Relaxed structures from a DFT study of gaseous MoO2(acac); name: (acetylacetonato)dioxomolybdenum

They can include metastable forms and fragments. An ion may have rearranged or come apart. Learned potentials proposed many of the starting structures.

The neutral form of MoO2(acac) (5 C, 7 H, 1 Mo and 4 O atoms, doublet), relaxed in ωB97X-D3(BJ):
17
pbc="F F F"
Mo -1.863 1.767 0.429
O -3.471 1.298 0.641
O -1.513 3.417 0.499
C 1.071 -0.843 2.326
C 0.315 -0.211 1.191
O -0.571 0.645 1.548
C 0.594 -0.565 -0.136
C -0.065 -0.02 -1.247
C 0.296 -0.453 -2.639
O -0.997 0.859 -1.185
H 0.352 -1.335 2.999
H 1.814 -1.571 1.98
H 1.568 -0.049 2.905
H 1.371 -1.307 -0.316
H 1.093 -1.207 -2.651
H 0.61 0.431 -3.215
H -0.605 -0.856 -3.129

The cation of MoO2(acac) (5 C, 7 H, 1 Mo and 4 O atoms, charge +1, singlet), relaxed in ωB97X-D3(BJ):
17
pbc="F F F"
Mo -1.742 1.578 0.397
O -3.332 1.902 0.671
O -0.896 2.997 0.377
C 1.034 -0.824 2.338
C 0.224 -0.283 1.216
O -0.911 0.282 1.57
C 0.617 -0.403 -0.128
C -0.161 -0.086 -1.255
C 0.26 -0.426 -2.639
O -1.336 0.497 -1.158
H 0.406 -1.511 2.928
H 1.936 -1.34 1.989
H 1.312 0.009 3.005
H 1.567 -0.903 -0.316
H 1.212 -0.969 -2.663
H 0.345 0.507 -3.221
H -0.534 -1.027 -3.112

The anion of MoO2(acac) (5 C, 7 H, 1 Mo and 4 O atoms, charge -1, triplet), relaxed in ωB97X-D3(BJ):
17
pbc="F F F"
Mo -1.821 1.731 0.414
O -3.46 1.274 0.631
O -1.47 3.407 0.487
C 1.061 -0.831 2.355
C 0.321 -0.219 1.199
O -0.61 0.677 1.57
C 0.582 -0.554 -0.132
C -0.059 -0.03 -1.258
C 0.284 -0.447 -2.661
O -1.036 0.891 -1.194
H 0.361 -1.343 3.04
H 1.812 -1.561 2.014
H 1.574 -0.051 2.948
H 1.364 -1.299 -0.31
H 1.086 -1.202 -2.674
H 0.612 0.423 -3.258
H -0.602 -0.868 -3.17
